Relaxed structures from a DFT study of interstitial H in amorphous In-Ga-Zn oxide (In:Ga:Zn = 1:3:2)

They can include metastable forms and reference structures, such as a clean host or a free molecule. Learned potentials proposed many of the starting structures, and made any amorphous part.

A periodic cell (Ga36HIn12O96Zn24, charge +1), relaxed in HSE06:
169
Lattice="12.8171 0 0 0 12.8171 0 0 0 12.8171" pbc="T T T"
O 12.741 0.446 0
Ga 3.279 10.228 0.103
O 12.512 10.771 0.418
O 2.868 11.995 0.357
O 4.911 9.425 0.518
Ga 12.811 5.14 0.696
O 11.669 6.571 0.667
Ga 2.876 5.056 0.76
O 6.341 7.061 0.817
Ga 9.743 0.571 0.92
O 12.564 3.276 0.939
Zn 4.457 7.565 0.94
O 5.96 12.233 0.982
Ga 4.361 2.697 1.209
In 0.319 8.911 1.161
Ga 9.389 9.052 1.194
Zn 6.231 10.336 1.545
Zn 7.765 3.245 1.572
O 2.386 9.475 1.559
O 8.289 1.275 1.694
O 9.02 7.291 1.708
Ga 12.535 12.153 1.69
O 4.292 4.475 1.776
O 1.426 5.415 1.787
O 11.056 9.119 2.008
O 8.11 10.063 2.023
Zn 2.695 0.057 2.051
Ga 6.628 0.673 2.106
O 6.033 2.457 2.331
O 10.8 12.632 2.256
Ga 7.323 7.03 2.351
O 0.777 0.647 2.547
O 3.466 1.724 2.489
Ga 0.109 2.363 2.522
O 3.843 6.935 2.64
In 10.973 6.975 2.616
O 8.837 4.2 2.884
O 11.685 5.07 2.949
O 0.453 7.764 2.88
O 6.526 5.514 3.106
O 5.012 10.388 3.114
O 11.2 2.212 3.243
Ga 3.186 10.124 3.165
O 0.099 11.014 3.223
Ga 4.627 5.412 3.437
Ga 2.215 7.395 3.375
Ga 10.496 3.859 3.545
Zn 0.653 5.13 3.707
O 2.732 11.815 3.695
O 6.051 0.344 3.82
O 0.975 3.241 3.842
O 7.265 8.163 3.836
Ga 8.234 9.754 3.872
Ga 10.854 0.534 4
In 11.502 9.717 4.044
Ga 7.62 4.601 4.226
Ga 5.686 2.146 4.328
In 2.74 2.413 4.339
O 10.514 7.82 4.402
O 2.678 8.878 4.369
O 4.425 3.649 4.526
O 2.224 5.935 4.524
Ga 5.562 11.484 4.464
Ga 0.996 12.152 4.505
O 9.711 10.562 4.633
O 7.219 10.882 4.88
O 7.225 2.989 4.997
O 9.392 0.689 5.076
O 12.18 0.071 5.163
O 5.013 6.132 5.19
O 10.154 4.031 5.339
Zn 6.302 7.476 5.315
O 1.913 0.895 5.408
O 8.267 5.763 5.539
H 9.141 5.297 5.57
O 12.71 5.792 5.818
O 4.773 1.361 5.926
Zn 11.649 7.454 5.88
O 12.445 9.238 5.871
Zn 1.629 9.268 5.915
O 4.735 11.129 6.051
In 8.669 11.828 6.085
In 8.988 2.4 6.16
O 1.456 11.196 6.17
Ga 1.667 6.026 6.277
In 3.221 12.45 6.406
In 4.54 4.737 6.581
Zn 12.779 1.111 6.752
O 2.486 4.465 6.92
In 11.443 4.581 6.942
O 2.088 7.654 7.028
Zn 8.619 6.939 7.137
O 6.844 8.063 7.081
O 7.711 1.036 7.256
Ga 5.923 1.74 7.296
O 11.448 2.457 7.299
Zn 5.753 10.016 7.296
Zn 12.392 10.616 7.299
O 10.561 6.776 7.418
O 5.916 3.587 7.539
O 7.473 10.839 7.602
O 10.245 11.248 7.653
O 9.234 3.61 7.841
O 1.411 1.741 8.029
O 4.472 6.297 8.205
Ga 1.602 3.538 8.318
O 12.595 12.446 8.308
Ga 3.239 7.771 8.444
O 0.081 4.582 8.476
O 3.122 12.283 8.49
Zn 7.453 3.986 8.648
O 4.153 9.423 8.561
Ga 8.886 10.319 8.592
O 7.965 5.881 8.719
O 12.387 9.14 8.723
In 6.268 7.041 8.818
Ga 10.486 2.677 8.887
Ga 11.069 7.915 8.868
O 5.689 1.133 8.99
Ga 1.425 0.154 9.099
O 9.307 8.657 9.179
Ga 10.9 12.234 9.19
In 7.784 0.746 9.435
O 10.027 1.021 9.45
Zn 4.064 0.743 9.788
O 2.714 3.788 9.783
Ga 3.425 10.788 9.829
Zn 9.505 5.635 9.918
O 2.563 6.893 9.898
O 8.831 11.624 9.897
Zn 3.854 5.348 10.087
O 7.717 2.753 10.156
O 11.241 6.646 10.182
O 10.464 3.925 10.297
Zn 12.391 4.815 10.344
O 1.598 11.323 10.281
Zn 0.304 9.835 10.386
O 11.548 11.146 10.536
O 2.299 1.074 10.645
O 6.386 7.716 10.693
O 5.585 4.888 10.8
O 4.629 11.95 10.832
O 0.166 2.843 10.98
Zn 8.344 8.463 10.986
Ga 2.011 2.858 11.216
O 3.492 9.532 11.213
O 7.214 0.254 11.448
Zn 6.188 3.102 11.375
O 8.825 6.601 11.501
Ga 1.735 7.051 11.516
Zn 5.482 9.236 11.456
Zn 9.089 3.1 11.567
Ga 8.135 11.516 11.615
O 0.737 5.465 11.794
O 7.319 9.941 11.791
O 0.712 8.531 11.896
Zn 1.478 12.51 11.931
In 6.915 5.935 12.032
Zn 10.692 7.155 11.997
Ga 5.493 0.076 12.146
Ga 10.997 10.769 12.195
O 10.052 9.118 12.263
Ga 12.094 2.092 12.372
O 5.115 1.879 12.472
O 10.271 1.923 12.585
O 7.638 3.974 12.627
O 3.218 6.561 12.569
O 9.576 11.824 12.743
O 2.829 3.356 12.777

A periodic cell (Ga36HIn12O96Zn24, charge +1), relaxed in r2SCAN:
169
Lattice="12.8171 0 0 0 12.8171 0 0 0 12.8171" pbc="T T T"
Ga 3.25 10.215 0.034
O 2.885 12 0.338
O 12.51 10.753 0.397
O 4.887 9.429 0.467
O 11.726 6.631 0.646
Ga 12.815 5.14 0.651
Ga 2.885 5.079 0.759
O 6.328 7.047 0.759
Ga 9.729 0.572 0.948
O 12.557 3.283 0.939
Zn 4.457 7.57 0.872
O 5.943 12.207 1.003
In 0.269 8.84 1.104
Ga 4.331 2.699 1.232
Ga 9.32 9.077 1.163
O 2.333 9.464 1.479
Zn 6.226 10.3 1.496
O 8.28 1.296 1.722
Zn 7.743 3.299 1.668
O 8.979 7.3 1.665
Ga 12.528 12.143 1.677
O 4.26 4.478 1.814
O 1.411 5.452 1.754
Zn 2.658 0.087 2.021
O 11.005 9.124 1.958
O 8.082 10.118 2.031
Ga 6.616 0.665 2.103
O 6.008 2.447 2.326
Ga 7.279 7.003 2.326
O 10.799 12.626 2.276
O 3.41 1.745 2.508
Ga 0.067 2.384 2.547
O 0.74 0.66 2.55
O 3.815 6.977 2.555
In 10.912 6.965 2.573
O 11.66 5.079 2.949
O 0.417 7.784 2.896
O 8.821 4.267 2.963
O 4.972 10.385 3.036
O 6.497 5.483 3.089
Ga 3.143 10.136 3.05
O 0.078 11.002 3.232
O 11.161 2.239 3.288
Ga 2.2 7.43 3.328
Ga 4.591 5.481 3.441
Ga 10.473 3.901 3.63
O 2.7 11.817 3.648
Zn 0.636 5.192 3.665
O 6.003 0.33 3.823
O 7.214 8.161 3.784
O 0.905 3.283 3.888
Ga 8.11 9.769 3.894
Ga 10.848 0.536 4.019
In 11.394 9.767 3.954
Ga 5.675 2.153 4.314
Ga 7.612 4.675 4.333
O 2.664 8.924 4.302
In 2.707 2.493 4.353
O 2.281 5.911 4.412
O 10.517 7.84 4.365
Ga 5.443 11.466 4.417
Ga 0.999 12.134 4.501
O 4.447 3.639 4.556
O 9.595 10.582 4.633
O 7.218 2.968 4.983
O 7.072 10.853 4.975
O 9.372 0.7 5.066
O 12.183 0.048 5.18
O 4.867 6.254 5.154
O 1.872 0.906 5.377
O 10.148 4.124 5.429
Zn 6.46 7.348 5.37
O 7.696 5.811 5.732
O 0.015 5.92 5.765
Zn 11.532 7.399 5.864
O 4.463 11.009 5.946
O 4.769 1.321 5.961
In 8.963 2.418 6.147
Zn 2.663 9.509 6.103
O 11.824 9.466 6.087
In 8.551 11.892 6.122
Ga 1.823 6.114 6.182
O 1.525 11.108 6.196
H 10.96 9.825 6.373
In 3.238 12.623 6.457
In 4.665 4.818 6.567
Zn 12.746 1.11 6.757
O 2.564 4.521 6.883
In 11.708 4.543 6.856
O 2.3 7.72 6.947
O 6.491 8.369 6.996
Zn 8.955 5.603 7.089
O 7.7 1.008 7.228
Zn 5.714 10.106 7.166
Ga 5.936 1.74 7.315
O 11.398 2.472 7.289
O 10.678 6.556 7.446
Zn 0.049 10.551 7.41
O 5.88 3.564 7.608
O 10.106 11.238 7.625
O 7.34 11.005 7.739
O 9.046 3.613 7.867
O 1.418 1.766 7.991
Ga 1.73 3.566 8.292
O 4.638 6.31 8.265
O 12.62 12.429 8.275
O 3.913 9.519 8.428
O 0.197 4.576 8.477
Ga 3.34 7.728 8.469
O 3.104 12.34 8.504
In 6.515 7.211 8.633
Ga 8.785 10.304 8.598
O 12.44 9.069 8.716
O 7.983 5.792 8.829
Ga 11.048 7.869 8.826
Ga 10.375 2.693 8.854
O 5.693 1.094 8.998
Zn 7.201 3.984 8.952
Ga 1.413 0.21 9.119
Ga 10.884 12.179 9.109
O 9.299 8.647 9.171
In 7.771 0.64 9.433
O 10.005 0.984 9.359
Zn 4.074 0.757 9.829
O 2.82 3.749 9.776
O 2.591 6.791 9.839
Ga 3.373 10.776 9.797
Zn 4 5.314 10.018
Zn 9.529 5.621 10.001
O 8.842 11.562 9.967
O 7.74 2.638 10.245
O 11.263 6.64 10.186
O 10.465 3.899 10.29
Zn 12.396 4.779 10.31
O 1.568 11.321 10.273
Zn 0.296 9.799 10.397
O 11.563 11.136 10.493
O 6.408 7.697 10.613
O 2.298 1.081 10.659
O 5.707 4.735 10.732
O 4.582 11.912 10.828
O 0.182 2.836 10.971
Zn 8.359 8.459 10.994
Ga 2.032 2.883 11.213
O 3.474 9.477 11.156
Ga 1.762 7.011 11.449
Zn 5.48 9.172 11.425
O 7.158 0.197 11.468
Zn 6.237 2.984 11.505
O 8.859 6.614 11.548
Zn 9.1 3.068 11.612
Ga 8.106 11.479 11.67
O 0.748 5.433 11.753
O 0.719 8.486 11.843
O 7.311 9.886 11.882
Zn 1.469 12.497 11.926
In 6.931 5.91 11.978
Zn 10.734 7.211 11.977
Ga 5.432 0.015 12.17
O 10.045 9.135 12.238
Ga 10.991 10.793 12.159
Ga 12.11 2.086 12.369
O 5.066 1.824 12.509
O 3.253 6.534 12.502
O 10.287 1.902 12.597
O 7.659 3.956 12.681
O 12.74 0.428 12.809
O 2.829 3.366 12.789
O 9.571 11.821 12.769

A periodic cell (Ga36HIn12O96Zn24, charge +1), relaxed in HSE06:
169
Lattice="12.8171 0 0 0 12.8171 0 0 0 12.8171" pbc="T T T"
Ga 3.277 10.228 0.037
O 2.874 11.997 0.331
O 12.494 10.769 0.409
O 4.902 9.425 0.466
Ga 0.004 5.117 0.634
O 11.662 6.531 0.639
Ga 2.888 5.074 0.763
O 6.339 7.036 0.767
Ga 9.719 0.572 0.944
Zn 4.469 7.567 0.883
O 12.541 3.272 0.951
O 5.951 12.22 0.988
In 0.304 8.892 1.112
Ga 4.336 2.697 1.222
Ga 9.337 9.06 1.176
O 2.359 9.48 1.478
Zn 6.231 10.318 1.493
O 8.27 1.29 1.713
Zn 7.748 3.297 1.666
O 1.405 5.408 1.749
O 8.994 7.298 1.69
Ga 12.512 12.158 1.683
O 4.258 4.466 1.816
O 11.028 9.11 1.949
Zn 2.641 0.077 2.014
O 8.091 10.099 2.026
Ga 6.606 0.675 2.098
O 6.008 2.451 2.328
Ga 7.292 7.002 2.332
O 10.791 12.65 2.281
O 0.73 0.663 2.548
O 3.411 1.732 2.475
Ga 0.059 2.385 2.555
O 3.818 6.953 2.559
In 10.947 6.957 2.56
O 0.45 7.773 2.836
O 8.827 4.243 2.977
O 11.663 5.086 3.012
O 4.979 10.405 3.036
O 6.513 5.477 3.083
Ga 3.16 10.136 3.052
O 0.05 11.013 3.243
O 11.168 2.248 3.314
Ga 2.211 7.423 3.325
Ga 4.614 5.465 3.429
O 2.679 11.802 3.632
Ga 10.474 3.905 3.655
Zn 0.659 5.167 3.659
O 5.987 0.338 3.809
O 7.209 8.163 3.784
O 0.928 3.263 3.881
Ga 8.103 9.768 3.886
In 11.382 9.764 3.946
Ga 10.855 0.549 4.03
Ga 5.68 2.148 4.325
In 2.715 2.45 4.313
Ga 7.616 4.666 4.33
O 10.563 7.838 4.341
O 2.676 8.917 4.288
O 2.259 5.934 4.432
Ga 5.454 11.477 4.419
Ga 1 12.13 4.508
O 4.43 3.601 4.56
O 9.593 10.556 4.638
O 7.092 10.885 4.944
O 7.219 2.966 4.989
O 9.39 0.693 5.095
O 4.887 6.202 5.147
O 12.198 0.073 5.181
O 1.913 0.884 5.363
Zn 6.465 7.331 5.372
O 10.147 4.102 5.452
O 7.729 5.819 5.701
O 0.006 5.919 5.803
Zn 11.525 7.399 5.87
O 4.478 11.015 5.94
O 4.795 1.291 5.972
Zn 2.618 9.492 6.085
O 11.814 9.472 6.079
In 8.564 11.879 6.117
In 8.95 2.413 6.153
Ga 1.806 6.12 6.199
O 1.52 11.103 6.196
H 10.95 9.824 6.355
In 3.252 12.609 6.453
In 4.636 4.799 6.567
Zn 12.72 1.115 6.78
O 2.556 4.54 6.903
In 11.701 4.549 6.869
O 2.295 7.723 6.961
O 6.452 8.338 7.006
Zn 8.949 5.601 7.084
O 7.704 1.009 7.244
Zn 5.706 10.088 7.174
Ga 5.941 1.735 7.323
O 11.399 2.493 7.314
Zn 0.022 10.563 7.408
O 10.669 6.561 7.452
O 5.868 3.563 7.594
O 10.115 11.25 7.627
O 7.362 10.97 7.694
O 9.036 3.605 7.863
O 1.411 1.771 7.983
Ga 1.718 3.566 8.293
O 4.622 6.305 8.264
O 12.613 12.435 8.29
O 0.19 4.572 8.48
Ga 3.34 7.735 8.477
O 3.926 9.521 8.452
O 3.101 12.346 8.493
In 6.491 7.19 8.639
Ga 8.796 10.314 8.59
O 12.432 9.07 8.718
O 7.971 5.793 8.815
Ga 11.043 7.876 8.831
Ga 10.363 2.701 8.86
Zn 7.206 3.977 8.928
O 5.702 1.113 9.011
Ga 1.415 0.215 9.108
Ga 10.874 12.185 9.121
O 9.307 8.664 9.169
In 7.779 0.67 9.439
O 10.006 0.993 9.365
Zn 4.071 0.755 9.815
O 2.806 3.751 9.774
Ga 3.372 10.784 9.802
O 2.603 6.82 9.863
O 8.832 11.582 9.944
Zn 3.989 5.314 10.015
Zn 9.52 5.635 9.993
O 7.746 2.654 10.245
O 11.25 6.65 10.187
O 10.456 3.91 10.284
Zn 12.39 4.789 10.309
O 1.569 11.324 10.26
Zn 0.29 9.802 10.397
O 11.546 11.133 10.501
O 2.283 1.088 10.644
O 6.404 7.697 10.602
O 5.697 4.758 10.752
O 4.576 11.932 10.831
O 0.179 2.848 10.996
Zn 8.354 8.461 10.982
Ga 2.025 2.887 11.211
O 3.485 9.499 11.165
Zn 5.486 9.18 11.415
O 7.167 0.201 11.455
Zn 6.245 3.01 11.505
O 8.84 6.618 11.539
Ga 1.762 7.018 11.466
Zn 9.107 3.084 11.62
Ga 8.115 11.487 11.65
O 0.75 5.443 11.749
O 7.312 9.903 11.84
O 0.713 8.488 11.864
Zn 1.471 12.503 11.915
In 6.929 5.918 11.981
Zn 10.718 7.201 11.985
Ga 5.449 0.031 12.157
O 10.041 9.133 12.249
Ga 10.983 10.788 12.166
Ga 12.107 2.08 12.379
O 5.081 1.833 12.505
O 3.239 6.541 12.528
O 10.286 1.898 12.598
O 7.666 3.971 12.683
O 12.742 0.429 12.811
O 2.839 3.372 12.774
O 9.568 11.825 12.761

A periodic cell (Ga36HIn12O96Zn24, charge -1), relaxed in r2SCAN:
169
Lattice="12.8171 0 0 0 12.8171 0 0 0 12.8171" pbc="T T T"
Ga 3.288 10.186 0.188
O 2.996 12.003 0.408
O 12.473 10.669 0.477
O 4.94 9.387 0.565
Ga 2.839 4.997 0.735
O 6.308 6.999 0.678
O 11.68 6.721 0.827
Ga 9.78 0.598 0.863
Ga 12.696 5.129 0.881
Zn 4.435 7.501 0.85
O 12.661 3.184 0.969
O 6.053 12.21 0.97
In 0.234 8.768 1.211
Ga 4.351 2.669 1.251
Ga 9.397 8.986 1.31
O 8.328 1.377 1.571
Zn 7.774 3.383 1.617
O 2.348 9.491 1.625
Zn 6.245 10.316 1.576
O 4.283 4.465 1.742
Ga 12.564 12.111 1.686
O 1.444 5.419 1.793
O 8.966 7.274 1.881
Ga 6.702 0.726 2.027
Zn 2.741 0.023 2.125
O 8.129 10.103 2.063
O 10.854 12.68 2.148
O 11.005 9.075 2.232
O 6.077 2.504 2.284
Ga 7.187 6.998 2.274
O 0.832 0.587 2.575
O 3.565 1.66 2.585
Ga 0.11 2.294 2.61
O 3.901 6.951 2.59
O 11.791 4.91 2.776
O 8.921 4.254 2.889
O 6.541 5.426 3.029
In 10.955 6.917 2.955
O 0.531 7.718 2.958
O 4.965 10.569 3.08
Ga 3.166 10.127 3.232
O 11.21 2.13 3.313
O 0.069 11.017 3.259
Ga 4.633 5.409 3.432
Ga 2.296 7.379 3.375
Ga 10.556 3.802 3.566
O 6.802 8.229 3.609
Zn 0.743 5.048 3.69
O 6.259 0.443 3.796
O 2.695 11.805 3.815
O 1.073 3.16 3.888
Ga 7.984 9.64 3.868
Ga 10.714 0.338 4.025
In 11.326 9.908 4.143
Ga 5.779 2.278 4.257
Ga 7.78 4.798 4.264
O 2.722 8.854 4.439
O 9.951 11.391 4.426
Ga 5.578 11.666 4.399
In 2.847 2.34 4.493
O 4.453 3.712 4.472
O 2.355 5.867 4.466
Ga 0.907 12.21 4.495
O 9.313 8.891 4.912
O 7.191 10.886 4.932
O 9.289 0.934 5.038
O 7.23 3.192 5.01
H 9.14 7.936 4.981
O 12.161 0.174 5.198
O 4.969 6.197 5.159
O 10.169 4.143 5.342
Zn 6.43 7.386 5.32
O 1.889 0.837 5.514
O 8.025 6.141 5.465
Zn 11.52 7.245 5.517
O 0.007 5.677 5.653
O 4.794 1.482 5.776
O 12.247 9.065 5.814
Zn 1.444 9.12 5.851
O 4.795 11.321 6.016
In 8.703 12.01 6.033
In 8.943 2.563 6.166
Ga 1.749 5.954 6.203
O 1.252 11.057 6.174
In 3.043 12.217 6.439
In 4.603 4.793 6.548
Zn 12.72 1.126 6.808
O 2.543 4.395 6.893
In 11.62 4.549 6.884
Zn 6.048 10.179 6.86
O 2.006 7.572 7.004
O 6.543 8.376 6.967
Zn 8.894 5.778 7.089
O 7.68 1.124 7.215
Ga 5.878 1.768 7.225
O 11.349 2.49 7.323
O 10.705 6.606 7.325
Zn 12.335 10.563 7.292
O 5.861 3.594 7.6
O 7.596 11.071 7.604
O 10.347 11.235 7.634
O 9.087 3.783 7.87
O 1.356 1.763 8.074
O 4.5 6.332 8.235
Ga 1.668 3.542 8.34
O 12.571 12.487 8.375
O 0.158 4.598 8.502
Ga 3.131 7.723 8.457
Ga 8.964 10.303 8.521
O 3.018 12.238 8.51
In 6.328 7.289 8.641
O 3.826 9.408 8.599
O 12.38 9.101 8.694
O 7.89 5.899 8.788
Ga 11.07 7.837 8.756
O 5.642 1.066 8.891
Ga 10.346 2.742 8.872
Zn 7.15 4.056 8.952
Ga 1.381 0.172 9.155
O 9.336 8.647 9.164
Ga 10.878 12.238 9.231
In 7.733 0.667 9.352
O 9.954 1.037 9.378
Zn 4.068 0.641 9.739
O 2.787 3.752 9.803
O 2.47 6.754 9.878
Ga 3.311 10.669 9.88
O 8.894 11.582 9.888
Zn 3.932 5.34 10.02
Zn 9.489 5.667 9.962
O 7.712 2.663 10.192
O 11.237 6.649 10.171
O 10.438 3.946 10.299
Zn 12.39 4.761 10.365
Zn 0.247 9.777 10.4
O 1.545 11.275 10.362
O 6.368 7.685 10.628
O 11.53 11.111 10.565
O 2.34 1.025 10.665
O 5.673 4.722 10.669
O 4.572 11.861 10.819
O 0.205 2.795 10.954
Zn 8.388 8.462 10.988
Ga 2.05 2.811 11.21
O 3.457 9.45 11.319
O 7.119 0.177 11.358
Zn 6.22 2.971 11.478
Ga 1.66 6.963 11.508
Zn 5.469 9.175 11.477
Zn 9.104 3.055 11.575
O 8.87 6.627 11.551
Ga 8.117 11.491 11.584
O 7.31 9.902 11.757
O 0.601 5.429 11.895
In 6.925 5.899 11.897
O 0.643 8.457 11.889
Zn 10.799 7.165 12.027
Zn 1.571 12.458 11.975
Ga 10.974 10.748 12.232
Ga 5.42 12.797 12.154
Ga 12.192 2.046 12.392
O 10.055 9.089 12.369
O 5.104 1.797 12.525
O 10.353 1.903 12.499
O 3.201 6.479 12.502
O 7.658 3.964 12.608
O 9.546 11.838 12.708
O 12.814 0.369 12.807
O 2.826 3.277 12.797

A periodic cell (Ga36HIn12O96Zn24, charge -1), relaxed in HSE06:
169
Lattice="12.8171 0 0 0 12.8171 0 0 0 12.8171" pbc="T T T"
Ga 3.299 10.188 0.185
O 2.974 11.988 0.402
O 12.458 10.678 0.488
O 4.944 9.377 0.558
Ga 2.837 4.989 0.744
O 6.303 6.979 0.68
O 11.646 6.674 0.834
Ga 9.774 0.599 0.863
Ga 12.695 5.119 0.892
Zn 4.434 7.494 0.866
O 12.643 3.178 0.982
O 6.045 12.226 0.957
Ga 4.353 2.665 1.244
In 0.252 8.796 1.209
Ga 9.4 8.976 1.319
O 8.316 1.373 1.554
Zn 7.778 3.381 1.619
O 2.364 9.487 1.617
Zn 6.236 10.336 1.559
O 4.282 4.452 1.74
Ga 12.549 12.122 1.693
O 1.441 5.385 1.801
O 8.958 7.276 1.894
Ga 6.694 0.733 2.02
Zn 2.724 0.013 2.114
O 8.118 10.083 2.059
O 11.013 9.072 2.222
O 10.848 12.706 2.155
O 6.077 2.504 2.29
Ga 7.185 6.984 2.271
O 0.824 0.592 2.568
O 3.57 1.642 2.558
Ga 0.106 2.296 2.622
O 3.893 6.92 2.597
O 11.802 4.897 2.802
O 8.928 4.245 2.9
In 10.971 6.91 2.944
O 0.548 7.716 2.914
O 6.548 5.413 3.029
O 4.97 10.569 3.08
Ga 3.174 10.114 3.224
O 11.216 2.139 3.34
O 0.05 11.034 3.266
Ga 4.644 5.385 3.428
Ga 2.295 7.367 3.374
Ga 10.559 3.808 3.587
O 6.775 8.204 3.605
Zn 0.754 5.021 3.704
O 6.258 0.44 3.782
O 2.683 11.782 3.788
O 1.098 3.137 3.888
Ga 7.942 9.61 3.85
Ga 10.74 0.351 4.045
In 11.325 9.897 4.126
Ga 5.795 2.274 4.266
Ga 7.786 4.791 4.263
O 2.716 8.846 4.425
Ga 5.582 11.671 4.39
In 2.865 2.301 4.456
O 4.443 3.689 4.467
O 2.331 5.881 4.485
O 10.01 11.409 4.453
Ga 0.919 12.208 4.498
H 9.17 7.944 4.921
O 9.303 8.902 4.869
O 7.201 10.892 4.902
O 7.245 3.187 5.009
O 9.315 0.927 5.078
O 12.201 0.214 5.199
O 4.972 6.155 5.157
Zn 6.42 7.359 5.323
O 10.168 4.134 5.362
O 1.954 0.806 5.498
O 8.023 6.134 5.457
Zn 11.517 7.233 5.513
O 0 5.663 5.679
O 4.841 1.481 5.774
Zn 1.444 9.112 5.844
O 12.243 9.064 5.794
O 4.8 11.316 6.002
In 8.726 11.989 6.009
In 8.941 2.562 6.174
Ga 1.735 5.961 6.218
O 1.253 11.049 6.174
In 3.043 12.173 6.447
In 4.583 4.78 6.549
Zn 12.699 1.136 6.834
Zn 6.075 10.176 6.833
O 2.542 4.423 6.92
In 11.613 4.554 6.902
O 1.997 7.574 7.016
O 6.498 8.358 6.97
Zn 8.895 5.784 7.08
O 7.69 1.142 7.241
Ga 5.894 1.777 7.232
O 11.345 2.512 7.347
O 10.704 6.602 7.338
Zn 12.326 10.545 7.287
O 7.643 11.041 7.548
O 5.852 3.605 7.592
O 10.375 11.243 7.65
O 9.081 3.782 7.87
O 1.359 1.776 8.06
O 4.489 6.34 8.24
Ga 1.661 3.55 8.345
O 12.576 12.51 8.398
O 0.151 4.596 8.51
Ga 3.117 7.729 8.469
Ga 8.989 10.317 8.518
O 3.014 12.247 8.503
In 6.316 7.272 8.639
O 3.785 9.419 8.604
O 12.377 9.095 8.697
O 7.885 5.905 8.775
Ga 11.068 7.837 8.763
O 5.653 1.089 8.9
Ga 10.331 2.748 8.883
Zn 7.157 4.056 8.934
Ga 1.388 0.193 9.148
O 9.345 8.662 9.159
Ga 10.888 12.25 9.239
In 7.742 0.7 9.361
O 9.962 1.044 9.391
Zn 4.07 0.637 9.722
O 2.774 3.757 9.807
O 2.47 6.77 9.899
Ga 3.301 10.678 9.886
O 8.874 11.602 9.867
Zn 3.924 5.341 10.015
Zn 9.485 5.679 9.958
O 7.723 2.682 10.197
O 11.225 6.659 10.179
O 10.43 3.956 10.3
Zn 12.385 4.761 10.373
Zn 0.242 9.785 10.4
O 1.542 11.28 10.355
O 6.371 7.693 10.611
O 11.508 11.104 10.571
O 2.332 1.035 10.653
O 5.673 4.743 10.679
O 4.566 11.88 10.821
O 0.204 2.799 10.976
Zn 8.382 8.467 10.973
Ga 2.045 2.815 11.212
O 7.126 0.183 11.349
O 3.47 9.467 11.319
Zn 6.23 2.999 11.481
O 8.851 6.632 11.544
Ga 1.653 6.96 11.525
Zn 5.475 9.182 11.469
Zn 9.111 3.072 11.589
Ga 8.123 11.5 11.566
O 7.313 9.918 11.732
O 0.59 5.436 11.905
In 6.921 5.91 11.894
O 0.645 8.46 11.907
Zn 10.777 7.157 12.041
Zn 1.567 12.463 11.966
Ga 5.434 -0.001 12.139
Ga 10.964 10.744 12.241
Ga 12.189 2.044 12.405
O 10.047 9.089 12.381
O 5.115 1.809 12.519
O 10.353 1.902 12.505
O 3.183 6.479 12.525
O 7.664 3.984 12.614
O 9.542 11.842 12.702
O 12.81 0.37 12.808
O 2.828 3.279 12.791
